Relaxed structures: P-6c2 BaTiSi3O9(0001) on R-3m GeSb2Te4(0001)

4 cells of BaTiSi3O9(0001) on 9 of GeSb2Te4(0001), with [1-210] along [1-210]; the film is strained by −3.6% and −3.6% in the plane and +3.1% along its normal. The learned potential PET-MAD placed the film on the substrate, for up to three pairs of terminations. DFT then relaxed up to 6 Å on each side of the interface, with the rest of the substrate held and the rest of the film rigid, and the same atoms of each slab alone.

The interface (16 Ba, 18 Ge, 144 O, 36 Sb, 48 Si, 72 Te and 16 Ti atoms), relaxed in r2SCAN+rVV10:
350
Lattice="12.7795 0 0 -6.3898 11.0674 0 0 0 60.48" pbc="T T F"
Te 0.002 2.46 6.996
Te 4.262 2.46 6.996
Te 8.522 2.46 6.996
Te -2.128 6.149 6.996
Te 2.132 6.149 6.996
Te 6.392 6.149 6.996
Te -4.258 9.838 6.996
Te 0.002 9.838 6.996
Te 4.262 9.838 6.996
Sb 2.136 1.232 8.695
Sb 6.395 1.232 8.695
Sb 10.655 1.232 8.695
Sb 0.006 4.921 8.695
Sb 4.265 4.921 8.695
Sb 8.525 4.921 8.695
Sb -2.124 8.61 8.695
Sb 2.136 8.61 8.695
Sb 6.395 8.61 8.695
Te 0.001 0.002 10.705
Te 4.261 0.002 10.705
Te 8.521 0.002 10.705
Te -2.129 3.692 10.705
Te 2.131 3.692 10.705
Te 6.391 3.692 10.705
Te -4.258 7.381 10.705
Te 0.001 7.381 10.705
Te 4.261 7.381 10.705
Ge 0 2.459 12.362
Ge 4.26 2.459 12.362
Ge 8.52 2.459 12.362
Ge -2.13 6.149 12.362
Ge 2.13 6.149 12.362
Ge 6.39 6.149 12.362
Ge -4.26 9.838 12.362
Ge 0 9.838 12.362
Ge 4.26 9.838 12.362
Te 2.13 1.23 14.051
Te 6.39 1.23 14.051
Te 10.65 1.23 14.051
Te 0 4.919 14.051
Te 4.26 4.919 14.051
Te 8.52 4.919 14.051
Te -2.13 8.608 14.051
Te 2.13 8.608 14.051
Te 6.39 8.608 14.051
Sb 0 0 16.059
Sb 4.26 0 16.059
Sb 8.52 0 16.059
Sb -2.13 3.689 16.059
Sb 2.13 3.689 16.059
Sb 6.39 3.689 16.059
Sb -4.26 7.378 16.059
Sb 0 7.378 16.059
Sb 4.26 7.378 16.059
Te 0 2.459 17.759
Te 4.26 2.459 17.759
Te 8.52 2.459 17.759
Te -2.13 6.149 17.759
Te 2.13 6.149 17.759
Te 6.39 6.149 17.759
Te -4.26 9.838 17.759
Te 0 9.838 17.759
Te 4.26 9.838 17.759
Te 2.13 1.23 20.715
Te 6.39 1.23 20.715
Te 10.65 1.23 20.715
Te 0 4.919 20.715
Te 4.26 4.919 20.715
Te 8.52 4.919 20.715
Te -2.13 8.608 20.715
Te 2.13 8.608 20.715
Te 6.39 8.608 20.715
Sb 0 0 22.415
Sb 4.26 0 22.415
Sb 8.52 0 22.415
Sb -2.13 3.689 22.415
Sb 2.13 3.689 22.415
Sb 6.39 3.689 22.415
Sb -4.26 7.378 22.415
Sb 0 7.378 22.415
Sb 4.26 7.378 22.415
Te 0 2.459 24.423
Te 4.26 2.459 24.423
Te 8.52 2.459 24.423
Te -2.13 6.149 24.423
Te 2.13 6.149 24.423
Te 6.39 6.149 24.423
Te -4.26 9.838 24.423
Te 0 9.838 24.423
Te 4.26 9.838 24.423
Ge 2.13 1.23 26.112
Ge 6.39 1.23 26.112
Ge 10.65 1.23 26.112
Ge 0 4.919 26.112
Ge 4.26 4.919 26.112
Ge 8.52 4.919 26.112
Ge -2.13 8.608 26.112
Ge 2.13 8.608 26.112
Ge 6.39 8.608 26.112
Te 4.229 7.377 27.745
Te 0.025 0.01 27.77
Te 6.397 3.614 27.784
Te -2.117 3.678 27.813
Te 2.127 3.681 27.821
Te -4.21 7.377 27.755
Te -0.002 7.386 27.802
Te -2.123 11.06 27.827
Te 2.116 11.058 27.785
Sb 4.251 2.466 29.748
Sb 6.381 6.242 29.707
Sb 8.525 2.498 29.773
Sb -2.139 6.159 29.805
Sb 2.141 6.189 29.823
Sb -4.319 9.831 29.806
Sb 4.29 9.802 29.846
Sb 0.038 9.857 29.77
Sb -0.014 2.482 29.874
Te 4.343 4.989 31.399
Te 8.426 4.956 31.418
Te 2.12 1.182 31.518
Te 6.394 1.256 31.462
Te 6.367 8.517 31.501
Te -2.137 8.624 31.484
Te 2.184 8.636 31.519
Te 10.666 1.168 31.556
Te 0.022 4.924 31.558
O 3.488 3.274 33.768
O 10.097 3.686 33.798
O 0.145 9.585 33.921
O 6.511 9.651 33.919
O 7.513 7.082 34.039
O 1.13 6.974 34.072
Ba -2.904 6.598 34.488
Ba 3.471 6.628 34.59
Ba 0.197 0.77 34.975
Ba 6.643 0.665 35.119
Ti 0.492 8.289 35.054
Ti 6.914 8.361 35.078
Ti 3.492 3.071 35.415
Ti 9.965 3.208 35.394
O 9.062 1.673 36.034
O 2.157 8.509 36.037
O 2.587 1.583 36.109
O -0.771 7.157 36.114
O 5.662 7.245 36.131
O -4.209 8.531 36.057
O 5.194 2.928 36.172
O -1.153 2.99 36.194
O 2.801 4.582 36.231
O 9.242 4.642 36.277
O -0.184 9.69 36.533
O 6.232 9.815 36.489
O 4.567 0.416 37.409
O 10.974 0.484 37.419
Si 3.019 0.918 37.547
Si 9.423 0.98 37.486
Si -0.316 6.559 37.529
Si 6.068 6.569 37.528
Si -4.002 9.126 37.539
Si 2.384 9.168 37.491
O 2.031 10.773 37.493
O 7.244 3.488 37.568
Si -0.745 3.639 37.63
Si 5.627 3.632 37.578
Si 1.977 4.663 37.629
Si 8.355 4.67 37.638
O 5.195 5.189 37.593
O 1.263 6.109 37.559
O 7.638 6.108 37.569
O 0.865 3.48 37.652
O -1.18 5.186 37.714
O 3.979 9.02 37.745
Si -1.178 9.978 37.719
Si 5.228 10.041 37.683
O -4.353 10.715 37.663
O -2.418 8.951 37.83
O 9.101 1.803 38.828
O -4.637 8.43 38.84
O 1.777 8.517 38.831
O 2.738 1.791 38.863
O -1.3 2.917 38.94
O 5.104 2.945 38.923
O 5.777 7.344 38.906
O -0.576 7.37 38.896
O 2.843 4.519 38.964
O 9.194 4.512 38.987
O 5.93 10.081 39.126
O -0.469 10.093 39.151
Ba 0.344 1.232 40.086
Ba 6.734 1.232 40.086
Ti 3.538 3.074 40.085
Ti 9.928 3.074 40.085
Ba -2.851 6.766 40.086
Ba 3.539 6.766 40.086
Ti 0.343 8.608 40.085
Ti 6.733 8.608 40.085
O 4.383 1.775 41.234
O 10.773 1.775 41.234
O 1.989 2.997 41.232
O 8.378 2.997 41.232
O -2.147 4.456 41.233
O 4.243 4.456 41.233
O 1.188 7.308 41.234
O 7.578 7.308 41.234
O -1.206 8.531 41.232
O 5.184 8.531 41.232
O -5.341 9.989 41.233
O 1.048 9.989 41.233
O 2.498 0.513 42.605
O 8.887 0.513 42.605
Si 4.042 1.019 42.608
Si 10.432 1.019 42.608
O -0.111 3.455 42.608
O 6.278 3.455 42.608
Si 1.506 3.667 42.607
Si 7.896 3.667 42.607
Si -1.322 4.54 42.606
Si 5.068 4.54 42.606
O 1.839 5.258 42.607
O 8.229 5.258 42.607
O -0.697 6.047 42.605
O 5.693 6.047 42.605
Si 0.847 6.553 42.608
Si 7.237 6.553 42.608
O -3.306 8.989 42.608
O 3.083 8.989 42.608
Si -1.689 9.201 42.607
Si 4.701 9.201 42.607
Si -4.517 10.074 42.606
Si 1.873 10.074 42.606
O -1.355 10.792 42.607
O 5.034 10.792 42.607
O 4.384 1.773 43.982
O 10.774 1.773 43.982
O 1.99 2.994 43.98
O 8.38 2.994 43.98
O -2.146 4.459 43.981
O 4.244 4.459 43.981
O 1.189 7.307 43.982
O 7.579 7.307 43.982
O -1.205 8.528 43.98
O 5.185 8.528 43.98
O -5.34 9.992 43.981
O 1.049 9.992 43.981
Ba 0.344 1.234 45.136
Ba 6.733 1.234 45.136
Ti 3.54 3.076 45.129
Ti 9.93 3.076 45.129
Ba -2.851 6.768 45.136
Ba 3.538 6.768 45.136
Ti 0.345 8.61 45.129
Ti 6.735 8.61 45.129
O 2.696 1.776 46.28
O 9.085 1.776 46.28
O -1.303 2.996 46.279
O 5.087 2.996 46.279
O 2.831 4.457 46.275
O 9.221 4.457 46.275
O -0.499 7.31 46.28
O 5.891 7.31 46.28
O -4.498 8.529 46.279
O 1.892 8.529 46.279
O -0.364 9.991 46.275
O 6.026 9.991 46.275
O -1.151 5.258 47.649
O 5.238 5.258 47.649
O -4.346 10.791 47.649
O 2.044 10.791 47.649
O 4.579 0.511 47.652
O 10.969 0.511 47.652
Si 3.035 1.02 47.652
Si 9.425 1.02 47.652
O 0.798 3.456 47.653
O 7.188 3.456 47.653
Si -0.82 3.666 47.654
Si 5.57 3.666 47.654
Si 2.011 4.539 47.651
Si 8.4 4.539 47.651
O 1.384 6.045 47.652
O 7.774 6.045 47.652
Si -0.16 6.553 47.652
Si 6.23 6.553 47.652
O -2.397 8.989 47.653
O 3.993 8.989 47.653
Si -4.015 9.2 47.654
Si 2.375 9.2 47.654
Si -1.184 10.072 47.651
Si 5.205 10.072 47.651
O 2.613 1.794 49.008
O 9.002 1.794 49.008
O -1.334 2.898 48.952
O 5.056 2.898 48.952
O 2.903 4.469 49.004
O 9.293 4.469 49.004
O -0.621 7.365 48.955
O 5.769 7.365 48.955
O -4.488 8.49 49.043
O 1.902 8.49 49.043
O -0.281 10.068 48.99
O 6.108 10.068 48.99
Ti 0.272 8.573 50.015
Ti 6.662 8.573 50.015
Ti 3.556 3.029 50.179
Ti 9.945 3.029 50.179
Ba 0.35 1.478 50.344
Ba 6.74 1.478 50.344
Ba -2.962 6.565 50.562
Ba 3.428 6.565 50.562
O 4.09 1.247 51.123
O 10.479 1.247 51.123
O -1.368 8.815 51.089
O 5.022 8.815 51.089
O 0.712 7.158 51.193
O 7.101 7.158 51.193
O -1.556 3.795 51.305
O 4.834 3.795 51.305
O 2.123 3.621 51.382
O 8.513 3.621 51.382
O -5.136 9.926 51.47
O 1.254 9.926 51.47
Si -4.021 10.059 52.527
Si 2.369 10.059 52.527
Si 4.271 0.996 52.702
Si 10.661 0.996 52.702
Si 0.205 6.672 52.666
Si 6.594 6.672 52.666
Si -1.356 9.139 52.65
Si 5.033 9.139 52.65
O -1.078 5.699 52.817
O 5.312 5.699 52.817
Si -1.347 3.926 52.948
Si 5.042 3.926 52.948
Si 1.88 4.271 52.903
Si 8.27 4.271 52.903
O -3.022 8.892 52.982
O 3.367 8.892 52.982
O -1.15 10.724 52.996
O 5.24 10.724 52.996
O 1.594 5.923 53.103
O 7.984 5.923 53.103
O 2.739 0.401 53.17
O 9.129 0.401 53.17
O 0.391 3.688 53.311
O 6.78 3.688 53.311
O 4.865 2.25 53.446
O 11.255 2.25 53.446
O -0.321 8.117 53.393
O 6.069 8.117 53.393
O 3.397 4.197 53.529
O 9.787 4.197 53.529

The strained slab of P-6c2 BaTiSi3O9(0001) alone (16 Ba, 144 O, 48 Si and 16 Ti atoms), relaxed in r2SCAN+rVV10:
224
Lattice="12.7795 0 0 -6.3898 11.0674 0 0 0 33.6" pbc="T T F"
O 3.653 3.712 6.934
O 10.044 3.712 6.934
O 1.142 7.019 7.13
O 7.532 7.019 7.131
O -0.003 9.596 7.133
O 6.386 9.595 7.133
Ba -2.929 6.593 7.579
Ba 3.46 6.593 7.578
Ti 0.481 8.264 8.17
Ti 6.871 8.264 8.17
Ba 0.24 0.608 8.369
Ba 6.63 0.609 8.369
Ti 3.571 3.222 8.525
Ti 9.961 3.222 8.525
O -4.222 8.499 9.13
O 2.168 8.499 9.13
O 2.699 1.664 9.159
O 9.089 1.664 9.159
O -0.76 7.112 9.224
O 5.63 7.111 9.224
O -1.154 2.976 9.328
O 5.235 2.976 9.328
O 2.85 4.657 9.418
O 9.24 4.657 9.418
O -0.115 9.614 9.775
O 6.275 9.614 9.774
O 4.611 0.4 10.492
O 11 0.4 10.492
Si 3.072 0.955 10.6
Si 9.462 0.955 10.6
Si -4.05 9.15 10.595
Si 2.34 9.15 10.595
O -4.348 10.771 10.605
O 2.042 10.771 10.604
O 0.879 3.481 10.747
O 7.269 3.48 10.746
O 1.253 6.112 10.74
O 7.642 6.112 10.74
Si -0.328 6.555 10.664
Si 6.062 6.554 10.664
Si -0.736 3.63 10.76
Si 5.654 3.63 10.76
Si 1.978 4.675 10.787
Si 8.368 4.675 10.787
O -1.178 5.174 10.857
O 5.211 5.174 10.858
O -2.464 8.97 10.912
O 3.926 8.97 10.912
Si -1.186 9.946 10.882
Si 5.204 9.946 10.883
O 2.764 1.771 11.95
O 9.154 1.771 11.95
O -4.658 8.518 11.947
O 1.731 8.518 11.947
O -0.614 7.383 12.013
O 5.776 7.383 12.013
O -1.274 2.903 12.075
O 5.116 2.902 12.075
O 2.826 4.5 12.129
O 9.216 4.5 12.129
O -0.533 10.089 12.338
O 5.857 10.089 12.338
Ba 0.351 1.215 13.222
Ba 6.74 1.215 13.222
Ti 3.545 3.057 13.221
Ti 9.934 3.057 13.221
Ba -2.844 6.749 13.222
Ba 3.546 6.749 13.222
Ti 0.35 8.591 13.221
Ti 6.739 8.591 13.221
O 4.39 1.758 14.37
O 10.779 1.758 14.37
O 1.995 2.98 14.368
O 8.385 2.98 14.368
O -2.14 4.439 14.37
O 4.25 4.439 14.37
O 1.195 7.292 14.37
O 7.584 7.292 14.37
O -1.199 8.514 14.368
O 5.19 8.514 14.368
O -5.335 9.973 14.37
O 1.055 9.973 14.37
O 2.504 0.497 15.741
O 8.894 0.497 15.741
Si 4.049 1.002 15.744
Si 10.439 1.002 15.744
O -0.105 3.438 15.744
O 6.285 3.438 15.744
Si 1.513 3.651 15.744
Si 7.903 3.651 15.744
Si -1.315 4.524 15.743
Si 5.074 4.524 15.743
O 1.846 5.241 15.743
O 8.236 5.241 15.743
O -0.691 6.03 15.741
O 5.699 6.03 15.741
Si 0.854 6.536 15.744
Si 7.244 6.536 15.744
O -3.3 8.972 15.744
O 3.09 8.972 15.744
Si -1.682 9.184 15.744
Si 4.708 9.184 15.744
Si -4.51 10.057 15.743
Si 1.879 10.057 15.743
O -1.349 10.775 15.743
O 5.041 10.775 15.743
O 4.391 1.756 17.119
O 10.78 1.756 17.119
O 1.997 2.978 17.117
O 8.387 2.978 17.117
O -2.139 4.442 17.117
O 4.251 4.442 17.117
O 1.196 7.29 17.119
O 7.585 7.29 17.119
O -1.198 8.511 17.117
O 5.192 8.511 17.117
O -5.334 9.976 17.117
O 1.056 9.976 17.117
Ba 0.35 1.218 18.272
Ba 6.74 1.218 18.272
Ti 3.547 3.059 18.266
Ti 9.936 3.059 18.266
Ba -2.845 6.751 18.272
Ba 3.545 6.751 18.272
Ti 0.352 8.593 18.266
Ti 6.741 8.593 18.266
O 2.702 1.76 19.416
O 9.092 1.76 19.416
O -1.296 2.979 19.415
O 5.093 2.979 19.415
O 2.838 4.441 19.412
O 9.228 4.441 19.412
O -0.492 7.293 19.416
O 5.897 7.293 19.416
O -4.491 8.513 19.415
O 1.899 8.513 19.415
O -0.357 9.974 19.412
O 6.033 9.974 19.412
O 4.586 0.494 20.788
O 10.976 0.494 20.788
Si 3.042 1.003 20.789
Si 9.431 1.003 20.789
O 0.805 3.439 20.79
O 7.194 3.439 20.79
Si -0.813 3.65 20.79
Si 5.576 3.65 20.79
Si 2.017 4.522 20.788
Si 8.407 4.522 20.788
O -1.145 5.241 20.786
O 5.245 5.241 20.786
O 1.391 6.028 20.788
O 7.781 6.028 20.788
Si -0.153 6.537 20.789
Si 6.236 6.537 20.789
O -2.39 8.973 20.79
O 4 8.973 20.79
Si -4.008 9.183 20.79
Si 2.382 9.183 20.79
Si -1.178 10.056 20.788
Si 5.212 10.056 20.788
O -4.34 10.775 20.786
O 2.05 10.775 20.786
O 2.619 1.777 22.145
O 9.009 1.777 22.145
O -1.327 2.882 22.089
O 5.063 2.882 22.089
O 2.91 4.452 22.14
O 9.299 4.452 22.14
O -0.614 7.348 22.092
O 5.776 7.348 22.092
O -0.275 10.051 22.126
O 6.115 10.051 22.126
O -4.481 8.473 22.179
O 1.909 8.473 22.179
Ti 0.279 8.557 23.151
Ti 6.669 8.557 23.151
Ti 3.562 3.012 23.316
Ti 9.952 3.012 23.316
Ba 0.357 1.461 23.48
Ba 6.747 1.461 23.48
Ba -2.955 6.549 23.699
Ba 3.435 6.549 23.699
O -1.361 8.799 24.225
O 5.029 8.799 24.225
O 4.096 1.23 24.26
O 10.486 1.23 24.26
O 0.718 7.141 24.33
O 7.108 7.141 24.33
O -1.55 3.778 24.441
O 4.84 3.778 24.441
O 2.13 3.605 24.519
O 8.52 3.605 24.519
O -5.129 9.909 24.606
O 1.261 9.909 24.606
Si -4.014 10.043 25.664
Si 2.376 10.043 25.664
Si 4.278 0.98 25.838
Si 10.667 0.98 25.838
Si 0.211 6.655 25.802
Si 6.601 6.655 25.802
Si -1.35 9.122 25.787
Si 5.04 9.122 25.787
Si 1.887 4.255 26.039
Si 8.277 4.255 26.039
O -1.071 5.682 25.953
O 5.319 5.682 25.953
Si -1.341 3.91 26.084
Si 5.049 3.91 26.084
O -3.016 8.876 26.118
O 3.374 8.876 26.118
O -1.143 10.707 26.132
O 5.247 10.707 26.132
O 1.601 5.906 26.239
O 7.99 5.906 26.239
O 2.746 0.385 26.306
O 9.136 0.385 26.306
O 0.397 3.671 26.448
O 6.787 3.671 26.448
O -0.314 8.101 26.529
O 6.076 8.101 26.529
O 4.872 2.233 26.583
O 11.262 2.233 26.583
O 3.403 4.181 26.665
O 9.793 4.181 26.665

The interface (16 Ba, 18 Ge, 144 O, 36 Sb, 48 Si, 72 Te and 16 Ti atoms), relaxed in r2SCAN+rVV10:
350
Lattice="12.7795 0 0 -6.3898 11.0674 0 0 0 60.48" pbc="T T F"
Te 0.002 2.46 6.779
Te 4.262 2.46 6.779
Te 8.522 2.46 6.779
Te -2.128 6.149 6.779
Te 2.132 6.149 6.779
Te 6.392 6.149 6.779
Te -4.258 9.838 6.779
Te 0.002 9.838 6.779
Te 4.262 9.838 6.779
Sb 2.136 1.232 8.478
Sb 6.395 1.232 8.478
Sb 10.655 1.232 8.478
Sb 0.006 4.921 8.478
Sb 4.265 4.921 8.478
Sb 8.525 4.921 8.478
Sb -2.124 8.61 8.478
Sb 2.136 8.61 8.478
Sb 6.395 8.61 8.478
Te 0.001 0.002 10.488
Te 4.261 0.002 10.488
Te 8.521 0.002 10.488
Te -2.129 3.692 10.488
Te 2.131 3.692 10.488
Te 6.391 3.692 10.488
Te -4.258 7.381 10.488
Te 0.001 7.381 10.488
Te 4.261 7.381 10.488
Ge 0 2.459 12.144
Ge 4.26 2.459 12.144
Ge 8.52 2.459 12.144
Ge -2.13 6.149 12.144
Ge 2.13 6.149 12.144
Ge 6.39 6.149 12.144
Ge -4.26 9.838 12.144
Ge 0 9.838 12.144
Ge 4.26 9.838 12.144
Te 2.13 1.23 13.833
Te 6.39 1.23 13.833
Te 10.65 1.23 13.833
Te 0 4.919 13.833
Te 4.26 4.919 13.833
Te 8.52 4.919 13.833
Te -2.13 8.608 13.833
Te 2.13 8.608 13.833
Te 6.39 8.608 13.833
Sb 0 0 15.842
Sb 4.26 0 15.842
Sb 8.52 0 15.842
Sb -2.13 3.689 15.842
Sb 2.13 3.689 15.842
Sb 6.39 3.689 15.842
Sb -4.26 7.378 15.842
Sb 0 7.378 15.842
Sb 4.26 7.378 15.842
Te 0 2.459 17.542
Te 4.26 2.459 17.542
Te 8.52 2.459 17.542
Te -2.13 6.149 17.542
Te 2.13 6.149 17.542
Te 6.39 6.149 17.542
Te -4.26 9.838 17.542
Te 0 9.838 17.542
Te 4.26 9.838 17.542
Te 2.13 1.23 20.497
Te 6.39 1.23 20.497
Te 10.65 1.23 20.497
Te 0 4.919 20.497
Te 4.26 4.919 20.497
Te 8.52 4.919 20.497
Te -2.13 8.608 20.497
Te 2.13 8.608 20.497
Te 6.39 8.608 20.497
Sb 0 0 22.197
Sb 4.26 0 22.197
Sb 8.52 0 22.197
Sb -2.13 3.689 22.197
Sb 2.13 3.689 22.197
Sb 6.39 3.689 22.197
Sb -4.26 7.378 22.197
Sb 0 7.378 22.197
Sb 4.26 7.378 22.197
Te 0 2.459 24.206
Te 4.26 2.459 24.206
Te 8.52 2.459 24.206
Te -2.13 6.149 24.206
Te 2.13 6.149 24.206
Te 6.39 6.149 24.206
Te -4.26 9.838 24.206
Te 0 9.838 24.206
Te 4.26 9.838 24.206
Ge 2.13 1.23 25.894
Ge 6.39 1.23 25.894
Ge 10.65 1.23 25.894
Ge 0 4.919 25.894
Ge 4.26 4.919 25.894
Ge 8.52 4.919 25.894
Ge -2.13 8.608 25.894
Ge 2.13 8.608 25.894
Ge 6.39 8.608 25.894
Te 2.079 3.723 27.535
Te -0.004 7.388 27.535
Te 4.269 7.364 27.533
Te 8.514 7.353 27.516
Te -2.155 11.059 27.534
Te 8.483 0.003 27.585
Te 6.414 3.691 27.55
Te -6.332 11.038 27.638
Te -2.146 3.781 27.695
Sb -4.371 9.904 29.435
Sb 4.378 2.372 29.527
Sb 2.078 6.098 29.483
Sb 6.333 6.149 29.52
Sb -2.116 6.034 29.56
Sb 4.149 9.97 29.625
Sb 8.534 2.384 29.683
Sb -0.005 2.459 29.721
Sb -0.108 9.85 30.159
Te 2.185 1.192 31.149
Te 4.236 4.888 31.163
Te 8.522 4.897 31.238
Te 6.283 8.649 31.226
Te 0.037 4.904 31.293
Te 2.182 8.635 31.329
Te 10.666 1.236 31.441
Te 6.382 1.341 31.478
Te -1.942 8.757 32.106
O 7.952 0.707 33.304
O -0.914 2.547 33.297
O 1.533 1.52 34.127
O -3.482 7.288 34.12
O 6.735 3.097 34.166
O 2.82 7.002 34.19
O 3.866 2.441 34.26
O -1.794 4.84 34.313
O 5.897 10.591 34.422
Si -1.645 3.157 34.533
O 2.263 4.485 34.473
O 4.857 4.809 34.505
O 0.198 7.857 34.533
O 6.652 8 34.514
Si -1.029 8.979 34.561
O -4.362 9.928 34.555
O -0.419 10.476 34.639
Si 1.138 11.044 34.618
O 9.532 2.695 34.693
Si 2.336 2.835 34.748
O 8.382 5.075 34.724
Si 1.013 0.154 34.831
Si 5.221 3.217 34.788
Si 3.443 5.599 34.848
Si -2.969 5.848 34.82
O 2.11 9.676 34.782
Si 1.784 8.093 34.921
Si -4.507 8.315 34.885
Si 5.543 9.091 34.866
Si 8.136 3.468 34.955
O -1.97 8.835 35.886
O -0.914 2.737 35.991
O 4.495 8.846 35.983
O 7.614 0.805 36.055
O 5.308 2.578 36.276
O 1.907 2.852 36.299
O -2.406 6.202 36.291
O 0.929 0.39 36.411
O 3.862 6.038 36.353
O -4.514 7.953 36.442
O 7.825 3.491 36.534
O 1.829 7.718 36.483
Ba 0.162 5.669 37.002
Ba 10.008 0.324 37.13
Ba 3.644 0.396 37.165
Ti 0.429 2.096 37.332
Ba 6.74 5.789 37.262
Ti 6.854 2.09 37.366
Ti -2.804 7.721 37.398
Ti 3.472 7.562 37.457
O -1.218 7.568 38.444
O 5.921 0.797 38.456
O 12.263 0.862 38.497
O 8.369 1.913 38.532
O -0.254 3.511 38.485
O -3.679 6.442 38.54
O 5.108 7.544 38.484
O -3.408 9.132 38.516
O 2.938 9.096 38.484
O 1.898 1.925 38.57
O 6.177 3.493 38.55
O 2.604 6.409 38.571
O 2.102 4.302 39.849
O 8.492 4.302 39.849
O -1.092 9.836 39.849
O 5.297 9.836 39.849
Si 6.289 0.064 39.852
Si 12.679 0.064 39.852
O 4.052 2.5 39.853
O 10.442 2.5 39.853
Si 2.434 2.711 39.853
Si 8.824 2.711 39.853
Si -1.125 3.583 39.851
Si 5.264 3.583 39.851
O -1.752 5.09 39.851
O 4.638 5.09 39.851
Si 3.094 5.598 39.852
Si 9.484 5.598 39.852
O 0.857 8.034 39.853
O 7.247 8.034 39.853
Si -0.761 8.245 39.853
Si 5.629 8.245 39.853
Si -4.32 9.117 39.851
Si 2.07 9.117 39.851
O -4.947 10.623 39.851
O 1.443 10.623 39.851
O -0.44 0.815 41.228
O 5.949 0.815 41.228
O 1.953 2.039 41.228
O 8.343 2.039 41.228
O -0.302 3.501 41.225
O 6.088 3.501 41.225
O -3.635 6.349 41.228
O 2.754 6.349 41.228
O -1.242 7.572 41.228
O 5.148 7.572 41.228
O -3.497 9.035 41.225
O 2.893 9.035 41.225
Ba 3.598 0.277 42.376
Ba 9.988 0.277 42.376
Ti 0.402 2.119 42.375
Ti 6.792 2.119 42.375
Ba 0.403 5.81 42.376
Ba 6.793 5.81 42.376
Ti -2.793 7.652 42.375
Ti 3.597 7.652 42.375
O 1.247 0.819 43.524
O 7.637 0.819 43.524
O -1.147 2.042 43.522
O 5.243 2.042 43.522
O 1.107 3.5 43.523
O 7.497 3.5 43.523
O -1.948 6.353 43.524
O 4.442 6.353 43.524
O -4.342 7.575 43.522
O 2.048 7.575 43.522
O -2.088 9.034 43.523
O 4.302 9.034 43.523
Si 0.906 0.064 44.898
Si 7.296 0.064 44.898
O 3.142 2.499 44.898
O 9.532 2.499 44.898
Si 4.76 2.712 44.897
Si 11.15 2.712 44.897
Si 1.932 3.585 44.897
Si 8.321 3.585 44.897
O -1.296 4.303 44.897
O 5.093 4.303 44.897
O 2.557 5.091 44.895
O 8.946 5.091 44.895
Si -2.288 5.597 44.898
Si 4.101 5.597 44.898
O -0.052 8.033 44.898
O 6.337 8.033 44.898
Si 1.565 8.246 44.897
Si 7.955 8.246 44.897
Si -1.263 9.119 44.897
Si 5.127 9.119 44.897
O -4.491 9.836 44.897
O 1.898 9.836 44.897
O -0.638 10.625 44.895
O 5.751 10.625 44.895
O 1.248 0.818 46.273
O 7.638 0.818 46.273
O -1.146 2.039 46.27
O 5.244 2.039 46.27
O 1.108 3.503 46.271
O 7.498 3.503 46.271
O -1.947 6.351 46.273
O 4.443 6.351 46.273
O -4.341 7.573 46.27
O 2.049 7.573 46.27
O -2.087 9.037 46.271
O 4.303 9.037 46.271
Ba 3.598 0.279 47.426
Ba 9.987 0.279 47.426
Ti 0.404 2.12 47.419
Ti 6.794 2.12 47.419
Ba 0.403 5.813 47.426
Ba 6.792 5.813 47.426
Ti -2.791 7.654 47.419
Ti 3.599 7.654 47.419
O -3.674 9.156 48.307
O 2.716 9.156 48.307
O -0.312 3.559 48.514
O 6.078 3.559 48.514
O 1.968 1.967 48.571
O 8.358 1.967 48.571
O 2.635 6.455 48.639
O 9.025 6.455 48.639
O -0.374 0.838 48.694
O 6.015 0.838 48.694
O -1.411 7.585 48.689
O 4.979 7.585 48.689
O 0.777 8.035 49.735
O 7.167 8.035 49.735
Si -1.167 3.731 49.85
Si 5.223 3.731 49.85
O 2.07 4.245 49.785
O 8.46 4.245 49.785
Si -4.331 9.006 49.758
Si 2.059 9.006 49.758
O 4.122 2.538 49.882
O 10.511 2.538 49.882
Si 2.508 2.699 49.883
Si 8.898 2.699 49.883
O -1.883 5.172 49.893
O 4.507 5.172 49.893
Si 6.32 0.017 50.041
Si 12.71 0.017 50.041
Si 2.929 5.623 49.983
Si 9.319 5.623 49.983
Si -0.811 8.219 50.044
Si 5.579 8.219 50.044
O -1.107 9.839 50.024
O 5.283 9.839 50.024
O -4.922 10.531 50.148
O 1.468 10.531 50.148
O -3.268 8.676 50.875
O 3.121 8.676 50.875
O -0.311 3.707 51.227
O 6.079 3.707 51.227
O 2.101 2.053 51.32
O 8.491 2.053 51.32
O 2.509 6.17 51.432
O 8.899 6.17 51.432
O 5.957 0.719 51.492
O 12.346 0.719 51.492
O -0.986 7.574 51.511
O 5.404 7.574 51.511
Ti 0.432 2.278 52.111
Ti 6.821 2.278 52.111
Ba -2.919 10.736 52.267
Ba 3.471 10.736 52.267
Ti -2.666 7.34 52.48
Ti 3.724 7.34 52.48
Ba 0.305 5.681 53.032
Ba 6.695 5.681 53.032
O -1.975 6.124 53.543
O 4.415 6.124 53.543
O -3.166 8.673 53.516
O 3.224 8.673 53.516
O 0.51 2.751 53.705
O 6.899 2.751 53.705
